Relaxed structures from a DFT study of a Si dangling bond (backed by two O and one Si) near the interface of SiO2 on Si0.75Ge0.25(110) strained to Si

They can include metastable forms and reference structures, such as a clean host or a free molecule. Learned potentials proposed many of the starting structures, and made any amorphous part.

A reaction's end (Ge24H8O74Si128), relaxed in r2SCAN:
234
Lattice="10.8886 0 0 0 11.5491 0 -0.1192 0.8476 31.2664" pbc="T T T"
Si 1.502 4.091 0.55
Si 1.495 0.321 0.618
Si 7.932 2.155 0.639
Si 7.963 6.075 0.634
Si 1.462 7.898 0.64
Si 2.855 6.032 0.683
Si 2.726 9.879 0.7
Si 2.898 2.202 0.776
Si 6.682 4.13 0.838
Si 6.71 8.034 0.837
Si 8.074 9.934 0.802
Si 6.628 0.211 0.851
Si 0.004 0.299 2.502
Si 9.494 2.197 2.457
Si 0.016 4.116 2.457
Si 9.495 6.022 2.463
Ge 0.015 7.949 2.561
Si 9.538 9.921 2.618
Si 4.027 6.046 2.712
Si 3.987 9.902 2.69
Si 5.346 0.244 2.781
Si 4.046 2.179 2.788
Ge 5.401 4.121 2.809
Ge 5.394 7.993 2.789
Si 1.238 0.267 4.538
Si 8.16 2.189 4.464
Si 1.285 4.156 4.488
Si 8.2 6.041 4.491
Si 6.784 0.285 4.614
Ge 2.612 2.195 4.644
Si 2.666 6.044 4.602
Si 1.297 7.94 4.603
Ge 2.643 9.898 4.632
Ge 8.184 9.9 4.6
Si 6.856 4.126 4.656
Si 6.823 7.943 4.667
Si 10.851 0.241 6.505
Ge 9.467 2.166 6.476
Ge -0.02 4.147 6.491
Si 4.08 6.039 6.502
Si 9.497 6.084 6.462
Si -0.026 7.976 6.544
Si 5.457 0.254 6.556
Ge 4.076 2.204 6.588
Si 5.47 4.141 6.552
Si 5.434 7.968 6.566
Si 4.081 9.895 6.558
Si 9.512 9.886 6.576
Ge 8.124 6.059 8.42
Ge 1.346 0.264 8.466
Si 6.791 0.262 8.485
Si 2.703 2.217 8.529
Si 8.126 2.186 8.463
Si 1.336 4.104 8.474
Si 6.775 4.099 8.489
Ge 2.718 6.047 8.47
Si 1.338 7.992 8.471
Si 6.75 8.002 8.52
Si 2.739 9.871 8.497
Si 8.147 9.894 8.494
Si 9.491 2.184 10.388
Si -0.01 4.083 10.403
Si 4.079 6.082 10.426
Ge 9.545 6.059 10.395
Si 0.02 8.015 10.427
Si 9.516 9.896 10.41
Si -0.032 11.816 10.433
Ge 5.408 11.812 10.441
Si 4.015 2.198 10.462
Ge 5.419 4.121 10.455
Si 5.432 7.984 10.475
Si 4.038 9.86 10.465
Si 8.136 2.189 12.318
Si 1.324 4.099 12.343
Ge 2.682 6.062 12.349
Si 2.683 2.184 12.392
Si 6.786 4.092 12.409
Ge 8.139 6.051 12.382
Si 1.312 8.017 12.402
Si 6.748 7.99 12.433
Si 2.712 9.896 12.415
Ge 8.166 9.896 12.383
Si 1.349 11.802 12.354
Si 6.78 11.831 12.396
Ge 9.527 2.214 14.247
Si 4.062 2.169 14.301
Si 5.43 4.071 14.328
Si 0.013 4.15 14.286
Ge 4.105 6.065 14.33
Si 9.535 6.063 14.305
Ge 0.022 11.778 14.344
Si 5.424 11.822 14.318
Si -0.02 7.978 14.352
Si 5.433 8.031 14.396
Si 4.036 9.917 14.388
Si 9.492 9.862 14.371
Si 1.463 4.095 16.141
Ge 8.089 6.051 16.2
Si 6.767 11.826 16.245
Si 2.784 2.165 16.26
Ge 8.208 2.191 16.265
Si 6.75 4.089 16.262
Si 2.731 6.033 16.262
Si 8.09 9.908 16.26
Si 1.357 11.847 16.333
Ge 1.31 7.972 16.365
Si 6.701 8.017 16.393
Si 2.715 9.921 16.377
Si 0.195 4.182 18.055
Si 9.533 5.941 18.055
Si 4.125 2.179 18.211
Si 9.667 2.322 18.175
Si 5.455 4.107 18.232
Si 4.044 5.985 18.196
Si 9.422 9.966 18.171
Si 5.471 11.8 18.202
Si 10.676 7.974 18.258
Si -0.027 11.814 18.262
Si 5.289 7.946 18.369
Si 4.016 9.985 18.377
H 3.208 2.164 19.39
O 8.638 2.754 19.394
O 8.612 5.508 19.362
O 1.074 4.295 19.465
O 6.449 11.735 19.53
O 6.395 4.11 19.598
O 3.122 5.968 19.561
O 8.531 10.095 19.56
O 0.874 11.61 19.628
O 6.082 7.67 19.812
O 3.165 10.324 19.762
Si 7.974 4.133 19.937
Si 1.916 5.315 20.403
Si 0.285 7.929 20.546
Si 7.434 10.858 20.461
Si 1.796 10.668 20.574
O 1.121 9.256 20.948
O 0.991 6.514 20.956
H 9.835 7.978 21.158
Si 6.095 8.2 21.333
O 6.652 9.719 21.307
O 8.283 4.142 21.5
O 8.1 11.889 21.512
O 2.494 4.519 21.676
O 4.617 8.253 22.013
O 1.968 11.461 21.966
O 6.958 7.213 22.313
O 3.11 2.108 22.588
O 4.956 3.998 22.569
Si 3.362 3.697 22.735
Si 7.71 0.847 22.997
O 6.615 2.027 22.977
Si 8.726 4.606 22.959
O 9.172 6.179 23.042
Si 2.099 0.985 23.167
O 0.549 7.833 23.369
O 9.985 3.748 23.469
H 0.012 7.036 23.464
Si 8.063 7.289 23.511
H 1.454 7.541 23.523
O 0.722 1.705 23.637
Si 6.086 3.418 23.591
Si 4.438 8.372 23.62
O 8.39 8.877 23.673
O 9.04 1.306 23.762
O 7.369 4.38 23.83
O 7.024 11.189 23.791
O 3.178 9.29 23.993
Si 10.226 2.305 24.181
O 4.1 6.889 24.212
O 2.941 4.073 24.266
O 5.805 8.959 24.269
H 0.488 9.264 24.384
Si 7.221 9.74 24.43
O 2.707 11.799 24.48
O 0.788 10.037 24.906
O 5.341 3.258 25.031
Si 2.371 10.292 24.997
O 7.795 6.85 25.065
Si 3.905 3.805 25.554
O 10.134 2.539 25.789
Si 3.617 6.703 25.757
O 2.008 6.929 25.849
O 7.585 9.952 25.988
O 10.277 7.114 26.122
O 9.031 4.867 26.33
O 4.038 5.24 26.304
Si 8.791 6.466 26.293
H 6.633 0.722 26.507
O 3.261 2.7 26.52
O 2.883 10.063 26.525
O 4.362 7.86 26.586
Si 0.797 7.044 26.919
Si 9.458 3.436 26.957
Si 6.761 10.909 27.023
O 5.318 10.261 27.249
Si 4.062 9.282 27.305
O 8.133 2.783 27.631
O 8.13 7.043 27.644
O 1.376 1.323 27.786
Si 2.65 2.295 27.947
O 0.883 5.785 27.909
O 1.007 8.327 27.862
O 10.475 3.606 28.207
O 7.486 10.915 28.466
O 9.874 12.047 28.554
O 2.175 3.644 28.716
O 9.685 9.444 28.712
O 3.739 1.496 28.844
Si 0.792 4.478 28.827
O 7.388 4.947 28.924
O 3.828 8.866 28.857
Si 7.457 3.348 28.993
Si 7.42 6.547 29
Si 0.363 9.195 29.044
Si 0.549 12.136 28.959
O 5.932 2.842 29.078
O 5.91 7.136 29.084
O 1.121 10.627 29.123
Si 8.944 10.832 29.102
Si 4.8 2.068 29.92
Si 4.756 7.979 29.854
O 8.312 2.906 30.312
O 8.313 6.982 30.294
O 0.675 1.345 30.388
O 0.543 4.864 30.379
O 0.492 8.514 30.504
O 3.784 6.965 30.664
O 8.88 10.917 30.711
O 5.514 0.906 30.786
H 3.556 10.747 30.83
O 3.998 3.058 30.918
O 5.509 8.998 30.858
H 5.591 5.025 30.985

A reaction's end (Ge24H8O74Si128), relaxed in r2SCAN:
234
Lattice="10.8886 0 0 0 11.5491 0 -0.1192 0.8476 31.2664" pbc="T T T"
Si 1.493 4.093 0.547
Si 1.491 0.318 0.619
Si 7.928 2.15 0.637
Si 7.963 6.071 0.635
Si 1.457 7.896 0.635
Si 2.849 6.029 0.69
Si 2.723 9.877 0.695
Si 6.621 0.209 0.85
Si 2.889 2.204 0.773
Si 6.682 4.126 0.837
Si 6.712 8.029 0.843
Si 8.07 9.933 0.81
Si 0.005 0.296 2.503
Si 9.495 2.193 2.452
Si 0.014 4.113 2.455
Si 9.497 6.02 2.46
Ge 0.016 7.947 2.559
Si 9.539 9.919 2.621
Si 4.027 6.045 2.714
Si 3.987 9.899 2.684
Si 5.343 0.243 2.779
Si 4.043 2.178 2.783
Ge 5.399 4.118 2.806
Ge 5.395 7.991 2.793
Si 1.244 0.264 4.535
Si 8.163 2.187 4.458
Si 1.289 4.154 4.483
Si 8.205 6.039 4.487
Si 6.788 0.284 4.608
Ge 2.616 2.194 4.641
Si 6.861 4.124 4.648
Si 2.67 6.042 4.602
Si 1.302 7.939 4.598
Ge 2.648 9.895 4.627
Ge 8.187 9.899 4.6
Si 6.829 7.941 4.666
Si 10.859 0.24 6.5
Ge 9.475 2.164 6.468
Ge -0.013 4.145 6.486
Si 5.479 4.139 6.544
Si 4.09 6.037 6.496
Si 9.505 6.083 6.456
Si -0.019 7.975 6.537
Si 4.091 9.893 6.549
Si 5.466 0.252 6.55
Ge 4.086 2.203 6.58
Si 5.443 7.966 6.565
Si 9.52 9.885 6.572
Ge 8.137 6.057 8.415
Ge 1.36 0.262 8.456
Si 6.804 0.261 8.476
Si 2.715 2.216 8.519
Si 8.139 2.184 8.455
Si 1.349 4.102 8.466
Si 6.789 4.097 8.477
Ge 2.731 6.045 8.462
Si 1.352 7.991 8.458
Si 6.763 8 8.516
Si 2.752 9.869 8.487
Si 8.158 9.893 8.489
Si 4.03 2.198 10.45
Si 9.511 2.182 10.375
Si 0.007 4.082 10.394
Ge 5.435 4.12 10.44
Si 4.095 6.081 10.414
Ge 9.564 6.059 10.387
Si 0.038 8.015 10.412
Si 9.533 9.894 10.4
Si -0.014 11.814 10.422
Ge 5.423 11.81 10.431
Si 5.449 7.982 10.472
Si 4.055 9.857 10.453
Si 8.158 2.186 12.301
Si 1.341 4.099 12.334
Ge 2.701 6.061 12.336
Si 1.368 11.799 12.341
Si 2.701 2.183 12.379
Si 6.814 4.092 12.383
Ge 8.163 6.052 12.377
Si 1.332 8.016 12.383
Si 6.77 7.988 12.429
Si 2.733 9.895 12.402
Ge 8.188 9.893 12.374
Si 6.804 11.828 12.379
Ge 9.546 2.208 14.231
Si 4.1 2.169 14.273
Si 0.026 4.146 14.276
Si 5.463 4.072 14.296
Ge 4.135 6.061 14.308
Si 9.555 6.065 14.307
Si 0.003 7.979 14.329
Ge 0.042 11.776 14.328
Si 5.457 11.822 14.302
Si 5.459 8.03 14.395
Si 4.07 9.919 14.367
Si 9.51 9.859 14.365
Si 1.489 4.081 16.116
Si 2.83 2.169 16.228
Si 6.787 4.085 16.223
Si 2.749 6.018 16.225
Ge 8.107 6.06 16.206
Si 6.789 11.82 16.239
Ge 8.234 2.183 16.251
Ge 1.362 7.977 16.317
Si 2.751 9.931 16.348
Si 8.11 9.9 16.26
Si 1.405 11.858 16.297
Si 6.703 8.018 16.412
Si 0.226 4.17 18.029
Si 9.59 5.928 18.034
Si 9.484 10.004 18.142
Si 4.154 2.187 18.187
Si 9.702 2.311 18.154
Si 5.502 4.102 18.182
Si 4.055 5.947 18.153
Si 10.733 7.983 18.185
Si 0.038 11.831 18.22
Si 5.487 11.802 18.196
Si 5.225 7.937 18.376
Si 4.017 9.999 18.366
H 7.938 7.861 18.768
H 3.228 2.194 19.36
O 8.69 2.708 19.4
O 8.745 5.446 19.383
H 8.248 7.876 19.442
O 6.462 4.118 19.53
O 1.049 4.313 19.468
O 3.171 5.872 19.538
O 8.643 10.274 19.536
O 6.452 11.75 19.53
O 0.898 11.628 19.614
O 3.17 10.332 19.758
Si 8.027 4.095 19.923
O 5.85 7.607 19.883
Si 1.941 5.3 20.397
Si 0.371 7.933 20.442
Si 7.47 10.888 20.444
Si 1.802 10.682 20.569
O 1.1 6.566 20.944
O 1.118 9.27 20.953
O 9.782 7.93 21.132
O 6.707 9.684 21.213
Si 6.031 8.225 21.355
O 8.246 4.104 21.502
H 9.568 7.065 21.513
O 8.072 11.906 21.542
O 2.462 4.482 21.675
O 1.947 11.453 21.978
O 4.582 8.38 22.07
O 6.882 7.237 22.348
O 3.083 2.094 22.624
O 4.918 3.988 22.58
Si 3.326 3.687 22.752
Si 7.663 0.84 23.025
O 6.561 2.012 23.007
Si 8.674 4.585 22.962
O 9.089 6.167 23.008
Si 2.055 0.981 23.18
O 9.934 3.738 23.481
Si 8.005 7.285 23.532
O 0.66 1.686 23.613
Si 6.039 3.409 23.609
Si 4.404 8.399 23.676
O 8.354 8.867 23.726
O 8.983 1.296 23.814
O 7.325 4.366 23.839
O 6.974 11.167 23.793
O 3.147 9.313 24.064
Si 10.181 2.3 24.193
O 4.093 6.899 24.228
O 2.9 4.072 24.277
O 5.772 8.961 24.35
H 0.317 9.604 24.289
Si 7.188 9.74 24.475
O 2.61 11.791 24.512
O 5.299 3.265 25.05
O 7.755 6.815 25.075
O 0.75 9.943 25.075
Si 2.332 10.287 25.065
Si 3.861 3.813 25.568
O 10.13 2.536 25.801
Si 3.563 6.708 25.754
O 1.959 6.934 25.829
O 7.576 9.992 26.021
O 10.238 7.132 26.109
O 9.025 4.862 26.338
O 3.985 5.248 26.314
Si 8.77 6.458 26.295
O 3.226 2.697 26.527
H 6.567 0.733 26.554
O 4.29 7.862 26.608
O 2.845 10.096 26.591
Si 0.759 7.048 26.902
Si 9.448 3.432 26.966
Si 6.725 10.919 27.061
Si 4.025 9.279 27.341
O 5.298 10.236 27.275
O 8.117 2.777 27.629
O 8.111 7.037 27.646
O 1.354 1.32 27.796
O 0.84 5.779 27.886
O 0.977 8.317 27.866
Si 2.625 2.297 27.959
O 10.454 3.597 28.225
O 7.457 10.927 28.501
O 9.853 12.045 28.558
O 2.153 3.649 28.723
O 9.657 9.441 28.719
Si 0.77 4.486 28.825
O 3.718 1.498 28.852
O 7.373 4.942 28.926
O 3.803 8.862 28.893
Si 7.443 3.343 28.992
Si 7.406 6.542 29.003
Si 0.337 9.187 29.047
Si 0.527 12.131 28.967
O 5.918 2.836 29.073
O 5.898 7.135 29.087
O 1.095 10.62 29.128
Si 8.925 10.832 29.114
Si 4.787 2.068 29.92
Si 4.748 7.971 29.87
O 8.299 2.899 30.308
O 8.304 6.976 30.293
O 0.656 1.338 30.396
O 0.533 4.883 30.377
O 0.474 8.508 30.508
O 3.787 6.948 30.679
O 8.882 10.917 30.723
O 5.502 0.907 30.788
H 3.551 10.748 30.824
O 3.991 3.063 30.917
O 5.505 8.991 30.869
H 5.593 5.02 30.983

A reaction's end (Ge24H8O74Si128), relaxed in r2SCAN:
234
Lattice="10.8886 0 0 0 11.5491 0 -0.1192 0.8476 31.2664" pbc="T T T"
Si 1.502 4.098 0.548
Si 1.492 0.326 0.624
Si 7.931 2.162 0.632
Si 7.966 6.08 0.63
Si 1.463 7.899 0.639
Si 2.86 6.036 0.678
Si 2.724 9.884 0.7
Si 6.624 0.219 0.845
Si 2.896 2.208 0.774
Si 6.682 4.136 0.834
Si 6.712 8.038 0.84
Si 8.07 9.941 0.805
Si 0.003 0.305 2.507
Si 9.493 2.203 2.454
Si 0.016 4.122 2.456
Si 9.494 6.026 2.462
Ge 0.014 7.953 2.559
Si 9.537 9.927 2.618
Si 4.028 6.049 2.71
Si 3.986 9.905 2.69
Si 5.346 0.248 2.778
Si 4.045 2.183 2.786
Ge 5.402 4.124 2.807
Ge 5.395 7.997 2.79
Si 1.239 0.271 4.542
Si 8.16 2.193 4.464
Si 1.285 4.16 4.488
Si 8.2 6.045 4.493
Si 6.784 0.289 4.613
Ge 2.614 2.2 4.645
Si 2.667 6.047 4.601
Si 1.297 7.944 4.603
Ge 2.644 9.902 4.633
Ge 8.184 9.904 4.601
Si 6.856 4.13 4.656
Si 6.823 7.947 4.669
Si 10.852 0.245 6.509
Ge 9.466 2.169 6.478
Ge -0.02 4.15 6.492
Si 4.08 6.043 6.503
Si 9.497 6.088 6.465
Si -0.025 7.979 6.547
Si 5.458 0.257 6.558
Ge 4.077 2.208 6.591
Si 5.471 4.145 6.555
Si 5.434 7.971 6.569
Si 4.081 9.898 6.561
Si 9.513 9.889 6.579
Ge 8.127 6.061 8.426
Ge 1.346 0.267 8.471
Si 6.792 0.264 8.489
Si 2.703 2.22 8.532
Si 8.126 2.189 8.467
Si 1.336 4.106 8.476
Si 6.776 4.102 8.493
Ge 2.718 6.05 8.473
Si 1.338 7.995 8.478
Si 6.751 8.005 8.523
Si 2.738 9.873 8.5
Si 8.148 9.897 8.498
Si 9.491 2.186 10.393
Si -0.009 4.085 10.406
Si 4.079 6.085 10.43
Ge 9.546 6.061 10.404
Si 0.021 8.018 10.438
Si 9.517 9.898 10.416
Si -0.031 11.819 10.439
Ge 5.409 11.813 10.446
Si 4.016 2.201 10.466
Ge 5.42 4.124 10.46
Si 5.432 7.986 10.478
Si 4.037 9.861 10.469
Si 8.135 2.191 12.323
Si 1.326 4.101 12.345
Si 2.687 2.186 12.399
Si 6.786 4.095 12.415
Ge 2.682 6.066 12.355
Ge 8.14 6.053 12.393
Si 1.311 8.018 12.418
Si 6.748 7.991 12.435
Si 2.713 9.897 12.421
Ge 8.168 9.896 12.391
Si 1.35 11.804 12.36
Si 6.78 11.83 12.403
Si 4.07 2.17 14.309
Ge 9.525 2.216 14.253
Si 5.432 4.079 14.337
Si 0.011 4.153 14.284
Ge 4.102 6.07 14.339
Si 9.537 6.067 14.318
Ge 0.019 11.779 14.347
Si 5.426 11.818 14.329
Si -0.015 7.979 14.378
Si 5.437 8.031 14.4
Si 4.036 9.914 14.396
Si 9.494 9.859 14.38
Si 1.461 4.099 16.134
Ge 8.115 6.056 16.232
Si 2.781 2.167 16.259
Ge 8.197 2.194 16.268
Si 6.753 4.103 16.27
Si 2.719 6.045 16.267
Si 8.111 9.902 16.282
Si 1.359 11.846 16.333
Si 6.776 11.815 16.255
Ge 1.279 7.972 16.421
Si 6.713 8.016 16.392
Si 2.705 9.91 16.38
Si 0.194 4.174 18.047
Si 9.564 5.967 18.098
Si 4.123 2.179 18.209
Si 9.661 2.321 18.169
Si 5.446 4.113 18.234
Si 4.03 5.992 18.202
Si 9.454 9.937 18.196
Si 5.467 11.799 18.204
Si -0.028 11.815 18.258
Si 5.292 7.946 18.357
Si 10.735 7.972 18.405
Si 4.013 9.982 18.372
H 3.213 2.156 19.393
O 8.641 2.75 19.4
O 1.119 4.225 19.433
O 8.619 5.503 19.381
O 6.434 11.738 19.543
O 6.392 4.109 19.597
O 3.093 5.994 19.561
O 8.535 10.112 19.566
O 0.89 11.651 19.622
O 6.108 7.675 19.793
O 3.156 10.306 19.761
Si 7.971 4.128 19.936
Si 1.907 5.278 20.381
Si 7.433 10.865 20.459
Si 1.793 10.69 20.561
Si 0.281 7.911 20.811
O 0.904 6.402 20.936
O 1.081 9.315 20.976
H 9.728 7.979 21.116
Si 6.118 8.197 21.313
O 6.662 9.72 21.314
O 8.254 4.13 21.509
O 8.095 11.897 21.518
O 2.522 4.491 21.647
O 4.639 8.226 21.996
O 1.987 11.485 21.956
O 6.987 7.213 22.295
O 3.14 2.112 22.617
O 4.978 4.004 22.581
Si 3.382 3.707 22.731
O 0.582 7.834 22.875
Si 7.712 0.838 23.005
O 6.623 2.021 23.017
Si 8.724 4.596 22.954
O 9.188 6.162 23.047
Si 2.109 0.998 23.157
H 0.152 7.078 23.294
O 9.983 3.729 23.451
Si 8.083 7.28 23.495
H 0.505 8.604 23.468
O 0.725 1.696 23.643
Si 6.095 3.421 23.612
Si 4.461 8.342 23.598
O 8.425 8.869 23.673
O 9.052 1.272 23.779
O 7.026 11.172 23.792
O 7.384 4.375 23.854
O 3.243 9.318 23.972
Si 10.224 2.3 24.175
O 4.115 6.876 24.211
O 2.946 4.089 24.257
O 5.833 8.921 24.257
Si 7.234 9.72 24.417
O 2.681 11.795 24.484
O 0.859 9.862 24.772
O 5.34 3.268 25.047
Si 2.432 10.276 24.977
O 7.796 6.852 25.052
H 0.205 10.099 25.433
Si 3.895 3.811 25.552
Si 3.602 6.698 25.741
O 10.133 2.537 25.785
O 1.996 6.932 25.836
O 7.611 9.944 25.977
O 10.276 7.14 26.086
O 9.054 4.878 26.321
O 4.015 5.242 26.311
Si 8.794 6.473 26.278
H 6.658 0.717 26.488
O 3.241 2.697 26.504
O 2.865 10.052 26.522
O 4.345 7.855 26.578
Si 0.789 7.049 26.902
Si 9.46 3.442 26.95
Si 6.769 10.902 27.001
O 5.315 10.263 27.188
Si 4.067 9.277 27.295
O 8.129 2.795 27.619
O 8.144 7.048 27.635
O 1.365 1.327 27.788
O 0.985 8.352 27.828
Si 2.641 2.305 27.94
O 0.85 5.805 27.908
O 10.473 3.607 28.203
O 7.477 10.901 28.454
O 9.866 12.043 28.542
O 2.169 3.661 28.697
O 9.681 9.448 28.702
O 3.732 1.508 28.835
Si 0.784 4.489 28.823
O 7.385 4.957 28.91
O 3.844 8.886 28.851
Si 7.452 3.358 28.984
Si 7.426 6.556 28.992
Si 0.358 9.196 29.043
Si 0.539 12.143 28.966
O 5.926 2.851 29.065
O 5.918 7.153 29.071
O 1.111 10.631 29.112
Si 8.932 10.832 29.101
Si 4.796 2.079 29.912
Si 4.764 7.989 29.851
O 8.306 2.914 30.301
O 8.316 6.987 30.288
O 0.66 1.345 30.394
O 0.543 4.871 30.375
O 0.499 8.508 30.493
O 3.784 6.976 30.651
O 8.872 10.919 30.705
O 5.513 0.916 30.775
H 3.55 10.755 30.826
O 3.991 3.066 30.908
O 5.514 9.005 30.856
H 5.592 5.031 30.98

A reaction's end (Ge24H8O74Si128), relaxed in r2SCAN:
234
Lattice="10.8886 0 0 0 11.5491 0 -0.1192 0.8476 31.2664" pbc="T T T"
Si 1.503 4.096 0.546
Si 1.488 0.323 0.616
Si 7.933 2.16 0.623
Si 7.97 6.078 0.619
Si 2.858 6.037 0.679
Si 1.459 7.9 0.653
Si 2.723 9.882 0.698
Si 6.632 0.215 0.846
Si 2.896 2.203 0.767
Si 6.685 4.135 0.828
Si 6.715 8.033 0.841
Si 8.074 9.935 0.809
Si 9.496 2.202 2.447
Si 0.006 0.304 2.504
Si 0.019 4.12 2.455
Si 9.497 6.025 2.455
Ge 0.017 7.952 2.573
Si 9.542 9.925 2.62
Si 4.029 6.048 2.709
Si 3.99 9.905 2.685
Si 5.349 0.248 2.776
Si 4.047 2.182 2.78
Ge 5.405 4.123 2.802
Ge 5.397 7.994 2.79
Si 1.244 0.271 4.537
Si 8.163 2.194 4.457
Si 1.289 4.159 4.485
Si 8.204 6.044 4.486
Si 6.788 0.29 4.609
Ge 2.618 2.2 4.639
Si 2.671 6.047 4.6
Si 1.304 7.944 4.609
Ge 2.649 9.902 4.629
Ge 8.187 9.904 4.599
Si 6.86 4.13 4.65
Si 6.828 7.946 4.666
Si 10.857 0.246 6.503
Ge 9.472 2.17 6.47
Si 5.476 4.145 6.549
Ge -0.016 4.151 6.488
Si 4.086 6.043 6.5
Si 9.502 6.089 6.457
Si -0.02 7.98 6.549
Si 5.463 0.258 6.553
Ge 4.083 2.209 6.583
Si 5.439 7.972 6.566
Si 4.087 9.899 6.555
Si 9.518 9.89 6.574
Ge 8.133 6.064 8.417
Ge 1.352 0.269 8.463
Si 6.799 0.266 8.481
Si 2.709 2.222 8.522
Si 8.134 2.191 8.459
Si 1.342 4.108 8.471
Si 6.784 4.104 8.485
Ge 2.724 6.051 8.469
Si 1.345 7.997 8.477
Si 6.758 8.007 8.519
Si 2.745 9.875 8.494
Si 8.155 9.899 8.492
Si 9.498 2.189 10.384
Si -0.002 4.088 10.401
Si 4.088 6.088 10.423
Ge 9.555 6.065 10.392
Si 0.03 8.021 10.438
Si 9.524 9.9 10.408
Si -0.024 11.821 10.43
Ge 5.415 11.816 10.435
Si 4.023 2.204 10.453
Ge 5.428 4.127 10.451
Si 5.44 7.989 10.473
Si 4.045 9.864 10.461
Si 8.14 2.195 12.311
Si 1.337 4.108 12.338
Ge 2.696 6.069 12.349
Si 1.36 11.806 12.349
Si 2.693 2.19 12.382
Si 6.795 4.101 12.404
Ge 8.149 6.059 12.379
Si 1.324 8.022 12.418
Si 6.753 7.993 12.433
Si 2.725 9.901 12.415
Ge 8.173 9.897 12.379
Si 6.787 11.833 12.39
Ge 9.545 2.226 14.228
Si 4.081 2.176 14.282
Si 5.444 4.081 14.326
Si 0.022 4.161 14.276
Ge 4.106 6.07 14.339
Si 9.544 6.073 14.303
Ge 0.025 11.781 14.332
Si 5.438 11.826 14.316
Si -0.005 7.983 14.377
Si 5.443 8.031 14.401
Si 4.048 9.917 14.389
Si 9.502 9.861 14.364
Si 1.458 4.091 16.136
Si 2.789 2.171 16.223
Ge 8.104 6.065 16.202
Si 6.821 11.851 16.218
Ge 8.25 2.212 16.254
Si 6.769 4.099 16.258
Si 2.714 6.033 16.264
Si 8.101 9.906 16.251
Si 1.378 11.85 16.305
Ge 1.293 7.977 16.427
Si 6.704 8.022 16.406
Si 2.72 9.922 16.375
Si 0.208 4.159 18.066
Si 9.543 5.899 18.061
Si 4.12 2.187 18.164
Si 9.696 2.286 18.184
Si 5.451 4.104 18.212
Si 4.026 5.979 18.191
Si 9.428 9.987 18.161
Si 0.022 11.788 18.238
Si 5.519 11.854 18.151
Si 10.634 7.965 18.342
Si 4.08 10.049 18.326
Si 5.242 7.955 18.36
O 8.607 5.38 19.322
H 3.214 2.151 19.352
O 8.643 2.655 19.404
O 1.064 4.3 19.484
O 8.544 10.251 19.53
O 6.42 11.812 19.534
O 6.382 4.026 19.58
O 3.11 5.961 19.562
O 0.905 11.519 19.607
O 3.348 10.552 19.734
O 5.922 7.635 19.84
Si 7.958 4.03 19.933
H 8.176 7.433 19.866
H 8.528 8.024 20.135
Si 1.915 5.312 20.425
Si 7.405 10.918 20.447
Si 1.946 10.694 20.536
Si 0.451 7.988 20.593
O 1.532 9.164 20.83
O 1.004 6.518 20.999
O 6.635 9.728 21.23
Si 6.057 8.22 21.334
O 8.226 4.067 21.501
O 8.057 11.903 21.549
O 10.109 8.331 21.614
O 2.493 4.495 21.679
O 4.597 8.296 22.043
O 1.962 11.455 21.955
H 10.144 9.183 22.057
O 6.941 7.253 22.31
O 3.091 2.096 22.617
O 4.938 3.986 22.597
Si 3.345 3.687 22.757
Si 8.694 4.576 22.943
Si 7.664 0.83 23.042
O 6.568 2.005 23.04
O 9.142 6.133 22.98
Si 2.07 0.973 23.167
O 9.945 3.702 23.448
Si 8.105 7.289 23.455
O 0.676 1.668 23.615
Si 6.062 3.414 23.628
Si 4.425 8.356 23.649
O 8.393 8.89 23.679
O 8.999 1.263 23.818
O 7.354 4.361 23.847
O 6.975 11.156 23.807
O 3.176 9.282 24.036
Si 10.192 2.28 24.182
O 4.105 6.869 24.231
O 2.914 4.064 24.283
O 5.796 8.926 24.308
Si 7.203 9.712 24.451
O 2.64 11.774 24.488
O 0.746 10.063 24.85
O 7.837 6.857 25.024
H 0.314 9.228 25.047
Si 2.345 10.268 25.012
O 5.318 3.278 25.07
Si 3.87 3.807 25.577
O 10.136 2.538 25.789
Si 3.591 6.703 25.763
O 1.988 6.962 25.856
O 7.584 9.939 26.006
O 10.283 7.177 26.125
O 9.084 4.892 26.328
O 3.98 5.24 26.334
Si 8.805 6.485 26.268
H 6.657 0.722 26.522
O 3.231 2.688 26.531
O 2.823 10.032 26.548
O 4.341 7.854 26.602
Si 9.462 3.445 26.949
Si 0.793 7.033 26.938
Si 6.747 10.901 27.025
O 5.281 10.285 27.199
Si 4.044 9.282 27.305
O 8.118 2.808 27.606
O 8.121 7.042 27.618
O 1.357 1.306 27.8
O 0.862 5.753 27.893
O 0.998 8.304 27.903
Si 2.631 2.279 27.96
O 10.462 3.583 28.22
O 7.453 10.881 28.48
O 9.847 12.031 28.55
O 2.159 3.626 28.736
O 9.667 9.428 28.712
Si 0.776 4.46 28.835
O 3.728 1.483 28.851
O 7.367 4.957 28.914
O 3.837 8.893 28.866
Si 7.444 3.358 28.975
Si 7.417 6.556 28.981
Si 0.519 12.126 28.969
O 5.922 2.838 29.06
O 5.912 7.157 29.075
Si 0.34 9.183 29.07
O 1.092 10.618 29.14
Si 8.92 10.814 29.103
Si 4.798 2.065 29.913
Si 4.76 7.993 29.855
O 8.3 2.913 30.292
O 8.314 6.985 30.277
O 0.643 1.337 30.396
O 0.533 4.871 30.381
O 0.461 8.513 30.534
O 3.784 6.976 30.657
O 8.874 10.905 30.711
O 5.519 0.907 30.779
H 3.549 10.748 30.825
O 4.001 3.057 30.913
O 5.511 9.005 30.866
H 5.589 5.03 30.979
